Relaxed structures from a DFT study of BCl3 adsorbed on bare Mo(110)

They can include metastable forms and reference structures, such as a clean host or a free molecule. Learned potentials proposed many of the starting structures, and made any amorphous part.

A slab (BCl3Mo64), relaxed in r2SCAN+rVV10 with the first 32 atoms held:
68
Lattice="10.8912 0 0 -3.6304 10.2683 0 0 0 28" pbc="T T F"
Mo 0.908 1.284 5
Mo 3.63 1.284 5
Mo 6.353 1.284 5
Mo 9.076 1.284 5
Mo 0 3.851 5
Mo 2.723 3.851 5
Mo 5.446 3.851 5
Mo 8.168 3.851 5
Mo -0.908 6.418 5
Mo 1.815 6.418 5
Mo 4.538 6.418 5
Mo 7.261 6.418 5
Mo -1.815 8.985 5
Mo 0.908 8.985 5
Mo 3.63 8.985 5
Mo 6.353 8.985 5
Mo 0 0 7.223
Mo 2.723 0 7.223
Mo 5.446 0 7.223
Mo 8.168 0 7.223
Mo -0.908 2.567 7.223
Mo 1.815 2.567 7.223
Mo 4.538 2.567 7.223
Mo 7.261 2.567 7.223
Mo -1.815 5.134 7.223
Mo 0.908 5.134 7.223
Mo 3.63 5.134 7.223
Mo 6.353 5.134 7.223
Mo -2.723 7.701 7.223
Mo 0 7.701 7.223
Mo 2.723 7.701 7.223
Mo 5.446 7.701 7.223
Mo 9.062 1.263 9.421
Mo -0.016 3.842 9.425
Mo 5.461 3.86 9.421
Mo 1.832 6.433 9.439
Mo -1.817 8.964 9.426
Mo 3.626 9.004 9.434
Mo 0.914 1.276 9.469
Mo 3.618 1.296 9.472
Mo 6.34 1.292 9.463
Mo 8.167 3.844 9.453
Mo 2.724 3.854 9.48
Mo -0.9 6.412 9.465
Mo 4.537 6.424 9.466
Mo 7.273 6.405 9.455
Mo 0.904 8.992 9.463
Mo 6.355 8.978 9.458
Mo 2.725 0.002 11.631
Mo 8.174 0.011 11.568
Mo 9.954 2.527 11.595
Mo 4.524 2.58 11.631
Mo 7.223 2.581 11.586
Mo 3.723 5.089 11.61
Mo 6.377 5.13 11.572
Mo -2.71 7.686 11.583
Mo 2.69 7.719 11.607
Mo 5.468 7.703 11.567
Mo -0.089 7.776 11.593
Mo 1.886 10.195 11.598
Mo -3.627 10.257 11.573
Mo 1.692 2.622 11.675
Mo -1.746 5.097 11.669
Mo 0.926 5.175 11.654
B -0.066 3.864 13.102
Cl 3.11 1.652 13.525
Cl 2.436 6.077 13.508
Cl -0.112 3.828 14.867

A slab (BCl3Mo64), relaxed in rev-vdW-DF2 with the first 32 atoms held:
68
Lattice="10.9054 0 0 -3.6351 10.2817 0 0 0 28.0364" pbc="T T F"
Mo 0.909 1.286 5.007
Mo 3.635 1.286 5.007
Mo 6.361 1.286 5.007
Mo 9.088 1.286 5.007
Mo 0 3.856 5.007
Mo 2.727 3.856 5.007
Mo 5.453 3.856 5.007
Mo 8.179 3.856 5.007
Mo -0.909 6.426 5.007
Mo 1.817 6.426 5.007
Mo 4.544 6.426 5.007
Mo 7.27 6.426 5.007
Mo -1.817 8.997 5.007
Mo 0.909 8.997 5.007
Mo 3.635 8.997 5.007
Mo 6.361 8.997 5.007
Mo 0 0 7.232
Mo 2.727 0 7.232
Mo 5.453 0 7.232
Mo 8.179 0 7.232
Mo -0.909 2.57 7.232
Mo 1.817 2.57 7.232
Mo 4.544 2.57 7.232
Mo 7.27 2.57 7.232
Mo -1.817 5.141 7.232
Mo 0.909 5.141 7.232
Mo 3.635 5.141 7.232
Mo 6.361 5.141 7.232
Mo -2.727 7.711 7.232
Mo 0 7.711 7.232
Mo 2.727 7.711 7.232
Mo 5.453 7.711 7.232
Mo 0.907 1.286 9.472
Mo 3.636 1.283 9.463
Mo 6.36 1.286 9.46
Mo 9.085 1.284 9.47
Mo 0 3.859 9.47
Mo 2.73 3.851 9.462
Mo 5.442 3.863 9.472
Mo 8.181 3.854 9.458
Mo -0.91 6.427 9.46
Mo 1.831 6.418 9.471
Mo 4.529 6.436 9.47
Mo 7.259 6.433 9.472
Mo -1.815 8.995 9.463
Mo 0.917 8.991 9.459
Mo 3.647 8.987 9.471
Mo 6.367 8.994 9.462
Mo 0.013 0.004 11.593
Mo 2.725 0.001 11.596
Mo 5.45 0.017 11.578
Mo 8.183 0.032 11.58
Mo 1.818 2.556 11.593
Mo 4.55 2.551 11.587
Mo 7.277 2.571 11.604
Mo 9.991 2.574 11.608
Mo -1.816 5.134 11.604
Mo 0.88 5.126 11.58
Mo 6.394 5.118 11.566
Mo -2.707 7.711 11.586
Mo -0.017 7.708 11.579
Mo 3.621 5.114 11.697
Mo 2.738 7.703 11.666
Mo 5.473 7.733 11.697
B 3.888 6.889 13.574
Cl 3.732 5.128 14.243
Cl 5.496 7.626 14.243
Cl 2.432 7.918 14.224

A slab (BCl3Mo64), relaxed in vdW-DF2 with the first 32 atoms held:
68
Lattice="11.1831 0 0 -3.7277 10.5435 0 0 0 28.7504" pbc="T T F"
Mo 0.932 1.318 5.134
Mo 3.727 1.318 5.134
Mo 6.523 1.318 5.134
Mo 9.319 1.318 5.134
Mo 0 3.954 5.134
Mo 2.796 3.954 5.134
Mo 5.592 3.954 5.134
Mo 8.387 3.954 5.134
Mo -0.932 6.59 5.134
Mo 1.864 6.59 5.134
Mo 4.66 6.59 5.134
Mo 7.456 6.59 5.134
Mo -1.864 9.226 5.134
Mo 0.932 9.226 5.134
Mo 3.727 9.226 5.134
Mo 6.523 9.226 5.134
Mo 0 0 7.417
Mo 2.796 0 7.417
Mo 5.592 0 7.417
Mo 8.387 0 7.417
Mo -0.932 2.636 7.417
Mo 1.864 2.636 7.417
Mo 4.66 2.636 7.417
Mo 7.456 2.636 7.417
Mo -1.864 5.272 7.417
Mo 0.932 5.272 7.417
Mo 3.727 5.272 7.417
Mo 6.523 5.272 7.417
Mo -2.796 7.907 7.417
Mo 0 7.907 7.417
Mo 2.796 7.907 7.417
Mo 5.592 7.907 7.417
Mo 0.93 1.319 9.716
Mo 3.728 1.317 9.706
Mo 6.522 1.317 9.705
Mo 9.316 1.316 9.714
Mo 0 3.957 9.714
Mo 2.801 3.951 9.71
Mo 5.581 3.961 9.716
Mo 8.391 3.952 9.703
Mo -0.932 6.591 9.705
Mo 1.88 6.583 9.719
Mo 4.644 6.601 9.721
Mo 7.444 6.597 9.716
Mo -1.862 9.225 9.706
Mo 0.942 9.219 9.704
Mo 3.739 9.213 9.719
Mo 6.528 9.221 9.71
Mo 0.018 0.007 11.891
Mo 2.795 0.001 11.891
Mo 5.593 0.015 11.868
Mo 8.393 0.038 11.872
Mo 1.863 2.616 11.891
Mo 4.662 2.618 11.881
Mo 7.462 2.638 11.901
Mo 10.246 2.639 11.904
Mo 6.56 5.246 11.858
Mo 0.898 5.253 11.872
Mo 9.32 5.265 11.901
Mo -2.779 7.911 11.88
Mo -0.014 7.901 11.869
Mo 3.712 5.237 11.997
Mo 2.826 7.886 11.981
Mo 5.619 7.933 11.997
B 3.908 7.12 13.998
Cl 3.775 5.328 14.66
Cl 5.553 7.847 14.66
Cl 2.448 8.153 14.672

A slab (BCl3Mo64), relaxed in rev-vdW-DF2 with the first 32 atoms held:
68
Lattice="10.9054 0 0 -3.6351 10.2817 0 0 0 28.0364" pbc="T T F"
Mo 0.909 1.286 5.007
Mo 3.635 1.286 5.007
Mo 6.361 1.286 5.007
Mo 9.088 1.286 5.007
Mo 0 3.856 5.007
Mo 2.727 3.856 5.007
Mo 5.453 3.856 5.007
Mo 8.179 3.856 5.007
Mo -0.909 6.426 5.007
Mo 1.817 6.426 5.007
Mo 4.544 6.426 5.007
Mo 7.27 6.426 5.007
Mo -1.817 8.997 5.007
Mo 0.909 8.997 5.007
Mo 3.635 8.997 5.007
Mo 6.361 8.997 5.007
Mo 0 0 7.232
Mo 2.727 0 7.232
Mo 5.453 0 7.232
Mo 8.179 0 7.232
Mo -0.909 2.57 7.232
Mo 1.817 2.57 7.232
Mo 4.544 2.57 7.232
Mo 7.27 2.57 7.232
Mo -1.817 5.141 7.232
Mo 0.909 5.141 7.232
Mo 3.635 5.141 7.232
Mo 6.361 5.141 7.232
Mo -2.727 7.711 7.232
Mo 0 7.711 7.232
Mo 2.727 7.711 7.232
Mo 5.453 7.711 7.232
Mo 9.073 1.263 9.43
Mo -0.017 3.849 9.436
Mo 5.467 3.863 9.434
Mo 1.834 6.441 9.447
Mo -1.818 8.977 9.437
Mo 3.631 9.015 9.445
Mo 0.917 1.277 9.481
Mo 3.622 1.297 9.482
Mo 6.349 1.295 9.473
Mo 2.726 3.858 9.493
Mo 8.177 3.851 9.465
Mo -0.903 6.419 9.476
Mo 4.542 6.432 9.478
Mo 7.283 6.414 9.467
Mo 0.905 9.003 9.472
Mo 6.364 8.99 9.469
Mo 2.734 0.007 11.647
Mo 8.186 0.009 11.584
Mo 9.962 2.53 11.604
Mo 4.532 2.57 11.645
Mo 7.232 2.582 11.6
Mo 3.733 5.092 11.62
Mo 6.388 5.136 11.591
Mo -2.715 7.699 11.6
Mo 2.692 7.723 11.623
Mo 5.474 7.715 11.579
Mo -0.087 7.787 11.602
Mo 1.889 10.209 11.604
Mo 7.273 10.269 11.586
Mo 1.688 2.635 11.684
Mo -1.75 5.106 11.681
Mo 0.927 5.194 11.667
B -0.071 3.872 13.115
Cl 3.084 1.676 13.545
Cl 2.455 6.07 13.527
Cl -0.11 3.822 14.886

A slab (BCl3Mo64), relaxed in vdW-DF2 with the first 32 atoms held:
68
Lattice="11.1831 0 0 -3.7277 10.5435 0 0 0 28.7504" pbc="T T F"
Mo 0.932 1.318 5.134
Mo 3.727 1.318 5.134
Mo 6.523 1.318 5.134
Mo 9.319 1.318 5.134
Mo 0 3.954 5.134
Mo 2.796 3.954 5.134
Mo 5.592 3.954 5.134
Mo 8.387 3.954 5.134
Mo -0.932 6.59 5.134
Mo 1.864 6.59 5.134
Mo 4.66 6.59 5.134
Mo 7.456 6.59 5.134
Mo -1.864 9.226 5.134
Mo 0.932 9.226 5.134
Mo 3.727 9.226 5.134
Mo 6.523 9.226 5.134
Mo 0 0 7.417
Mo 2.796 0 7.417
Mo 5.592 0 7.417
Mo 8.387 0 7.417
Mo -0.932 2.636 7.417
Mo 1.864 2.636 7.417
Mo 4.66 2.636 7.417
Mo 7.456 2.636 7.417
Mo -1.864 5.272 7.417
Mo 0.932 5.272 7.417
Mo 3.727 5.272 7.417
Mo 6.523 5.272 7.417
Mo -2.796 7.907 7.417
Mo 0 7.907 7.417
Mo 2.796 7.907 7.417
Mo 5.592 7.907 7.417
Mo 0.939 1.312 9.728
Mo 3.713 1.332 9.736
Mo 6.51 1.328 9.716
Mo 9.303 1.294 9.67
Mo -0.016 3.949 9.682
Mo 8.387 3.946 9.707
Mo 2.796 3.957 9.743
Mo 5.606 3.96 9.674
Mo -0.924 6.582 9.718
Mo 1.883 6.606 9.697
Mo 4.658 6.594 9.725
Mo 7.471 6.576 9.71
Mo -1.863 9.207 9.681
Mo 0.929 9.233 9.712
Mo 3.722 9.243 9.689
Mo 6.526 9.218 9.714
Mo 8.401 0.014 11.88
Mo 4.656 2.646 11.947
Mo 10.222 2.597 11.913
Mo 7.41 2.651 11.891
Mo 3.843 5.212 11.917
Mo 6.554 5.269 11.886
Mo -2.785 7.889 11.898
Mo 2.75 7.934 11.923
Mo 5.619 7.917 11.87
Mo -0.095 7.988 11.894
Mo -0.92 10.537 11.947
Mo 1.948 10.458 11.899
Mo 7.456 10.529 11.877
Mo 1.717 2.705 11.985
Mo -1.792 5.239 11.974
Mo 0.937 5.311 11.98
B -0.104 3.979 13.438
Cl 3.152 1.727 13.932
Cl 2.571 6.226 13.916
Cl -0.145 3.931 15.225
